Relaxed structures: P4/nmm PbBrF(001) on F-43m SiC(100)

1 cell of PbBrF(001) on 2 of SiC(100), with [010] along [001]; the film is strained by +4.2% and +4.2% in the plane and −6.5% along its normal. The learned potential PET-MAD placed the film on the substrate, for up to three pairs of terminations. DFT then relaxed up to 6 Å on each side of the interface, with the rest of the substrate held and the rest of the film rigid, and the same atoms of each slab alone.

The interface (6 Br, 18 C, 6 F, 6 Pb and 18 Si atoms), relaxed in r2SCAN+rVV10:
54
Lattice="3.0762 3.0762 0 -3.0762 3.0762 0 0 0 53.76" pbc="T T F"
C -1.54 3.111 6.871
Si -2.813 3.08 8.03
Si -0.267 3.081 8.028
C -0.004 1.541 9.079
C 0.003 4.617 9.079
Si 1.538 1.551 10.177
Si 1.539 4.606 10.18
C -1.54 3.078 11.252
C 1.538 3.078 11.257
Si 0 0 12.349
Si -0.002 3.076 12.348
C 0 1.538 13.428
C 0 4.614 13.428
Si -1.538 1.538 14.515
Si 1.538 1.538 14.515
C -1.538 3.076 15.603
C 1.538 3.076 15.603
Si 0 0 16.69
Si 0 3.076 16.69
C 0 1.538 17.778
C 0 4.614 17.778
Si -1.538 1.538 18.865
Si 1.538 1.538 18.865
C -1.538 3.076 19.953
C 1.538 3.076 19.953
Si 0 0.002 21.04
Si 0 3.074 21.04
C -0.001 1.538 22.128
C -0.002 4.614 22.133
Si -1.538 4.614 23.217
Si 1.534 4.613 23.216
C -1.541 3.074 24.312
C 1.536 3.076 24.313
Si -0.001 0.206 25.377
Si -0.003 2.869 25.375
C 0.015 1.541 26.455
Br -0.053 4.585 27.099
Pb -0.326 1.212 28.72
F 1.087 2.705 30.024
F -1.735 2.838 29.96
Pb -0.362 4.153 31.431
Br -0.331 1.249 32.544
Br -0.33 4.327 34.696
Pb -0.33 1.251 35.798
F 1.208 2.786 37.149
F -1.869 2.787 37.152
Pb -0.328 4.332 38.502
Br -0.331 1.249 39.606
Br -0.33 4.327 41.758
Pb -0.381 1.317 42.888
F 1.221 2.782 44.246
F -1.885 2.804 44.251
Pb -0.454 4.485 45.633
Br -0.251 1.17 46.842

The strained slab of P4/nmm PbBrF(001) alone (6 Br, 6 F and 6 Pb atoms), relaxed in r2SCAN+rVV10:
18
Lattice="3.0762 3.0762 0 -3.0762 3.0762 0 0 0 33.6" pbc="T T F"
Br -0.351 4.213 7.157
Pb -0.357 1.455 8.346
F -1.861 2.766 9.719
F 1.155 2.765 9.719
Pb -0.356 4.392 11.075
Br -0.351 1.22 12.197
Br -0.351 4.298 14.349
Pb -0.35 1.222 15.451
F -1.89 2.757 16.805
F 1.188 2.756 16.802
Pb -0.349 4.303 18.155
Br -0.351 1.22 19.259
Br -0.351 4.298 21.411
Pb -0.402 1.288 22.541
F -1.906 2.775 23.904
F 1.2 2.753 23.899
Pb -0.475 4.456 25.286
Br -0.272 1.14 26.495

The interface (6 Br, 18 C, 6 F, 6 Pb and 18 Si atoms), relaxed in r2SCAN+rVV10:
54
Lattice="3.0762 3.0762 0 -3.0762 3.0762 0 0 0 56" pbc="T T F"
Si 1.528 1.548 7.365
C 1.538 2.413 9.008
C -1.538 3.746 9.004
Si 0 0.004 9.945
Si -0.002 3.078 9.945
C 0.082 4.617 11.049
C -0.082 1.541 11.05
Si 1.538 1.54 12.111
Si -1.538 1.54 12.182
C -1.538 3.093 13.231
C 1.538 3.063 13.232
Si 0 0 14.317
Si 0 3.076 14.317
C 0 1.538 15.405
C 0 4.614 15.405
Si -1.538 1.538 16.492
Si 1.538 1.538 16.492
C -1.538 3.076 17.58
C 1.538 3.076 17.58
Si 0 0 18.667
Si 0 3.076 18.667
C 0 1.538 19.755
C 0 4.614 19.755
Si -1.538 1.538 20.843
Si 1.538 1.538 20.843
C -1.522 3.075 21.931
C 1.523 3.075 21.931
Si -3.076 3.075 22.98
Si 0.001 3.073 23.059
C 0 1.45 24.117
C 0.001 4.695 24.111
Si -1.534 4.612 25.225
Si 1.535 4.612 25.225
C -0.87 3.078 26.163
C 0.871 3.078 26.163
Si 0.001 2.808 27.764
Br 0.002 4.963 29.161
Pb 0.005 1.661 30.522
F -1.473 3.16 31.831
F 1.483 3.161 31.83
Pb 0.006 4.647 33.212
Br 0.005 1.629 34.327
Br 0.006 4.707 36.479
Pb 0.006 1.631 37.581
F -1.534 3.167 38.935
F 1.544 3.166 38.932
Pb 0.007 4.712 40.285
Br 0.005 1.629 41.389
Br 0.006 4.707 43.541
Pb -0.045 1.697 44.672
F -1.55 3.184 46.034
F 1.557 3.162 46.029
Pb -0.118 4.865 47.416
Br 0.085 1.55 48.626
